Relaxed surfaces of Mg3Cu2 (C2/m)

Miller indices refer to the conventional cell with roughly a = 12.3 Å, b = 3.2 Å, c = 8.8 Å, beta = 105.7°. A slab's termination, or an adsorbate's site, needn't be the most stable one. Unless it was free, the lattice is the bulk crystal's, which may come from another functional.

A (20-1) slab (12 Cu and 18 Mg atoms), relaxed in LDA:
30
Lattice="3.0514 0 0 1.5257 8.8922 0 0 0 32.2867" pbc="T T F"
Mg 3.051 3.815 7.174
Mg 3.051 0.577 8.54
Cu 1.526 2.752 8.844
Mg 1.526 5.6 9.332
Cu 3.051 7.706 9.798
Cu 1.526 1.098 10.613
Mg 3.051 3.296 10.908
Cu 3.051 5.998 11.5
Mg 1.526 8.157 11.928
Mg 1.526 1.627 13.156
Mg 1.526 4.724 13.168
Mg 3.051 7.031 14.428
Cu 3.051 0.292 14.746
Mg 3.051 3.066 15.428
Cu 1.526 5.214 15.745
Cu 1.526 7.508 16.541
Mg 1.526 0.764 16.859
Cu 1.526 3.538 17.541
Mg 3.051 5.691 17.859
Mg 3.051 2.203 19.13
Mg 1.526 7.999 19.119
Mg 1.526 4.565 20.359
Cu 3.051 6.725 20.787
Mg 1.526 0.534 21.378
Cu 3.051 2.732 21.674
Cu 3.051 5.016 22.489
Mg 1.526 7.122 22.954
Cu 3.051 1.078 23.443
Mg 1.526 3.253 23.747
Mg 1.526 0.015 25.112

A (10-1) slab (12 Cu and 18 Mg atoms), relaxed in LDA:
30
Lattice="3.0514 0 0 0 12.8914 0 0 0 26.8863" pbc="T T F"
Mg 0 10.324 7.486
Mg 0 1.326 8.196
Mg 0 4.896 8.523
Cu 1.526 12.07 8.561
Cu 1.526 3.098 9.421
Cu 1.526 9.77 9.471
Mg 0 7.722 9.881
Cu 1.526 0.829 10.288
Mg 0 11.523 10.679
Mg 1.526 5.31 11.245
Mg 0 2.617 11.497
Mg 1.526 9.223 12.198
Cu 0 7.042 12.549
Mg 1.526 0.084 12.78
Cu 0 4.747 13.369
Cu 0 11.012 13.518
Mg 1.526 2.784 14.107
Cu 0 8.717 14.337
Mg 1.526 6.536 14.688
Mg 0 0.25 15.389
Mg 1.526 10.449 15.641
Mg 0 4.236 16.207
Cu 1.526 2.039 16.598
Mg 0 8.037 17.005
Cu 1.526 5.989 17.415
Cu 1.526 12.661 17.465
Cu 1.526 3.689 18.325
Mg 0 10.863 18.364
Mg 0 1.542 18.691
Mg 0 5.435 19.401
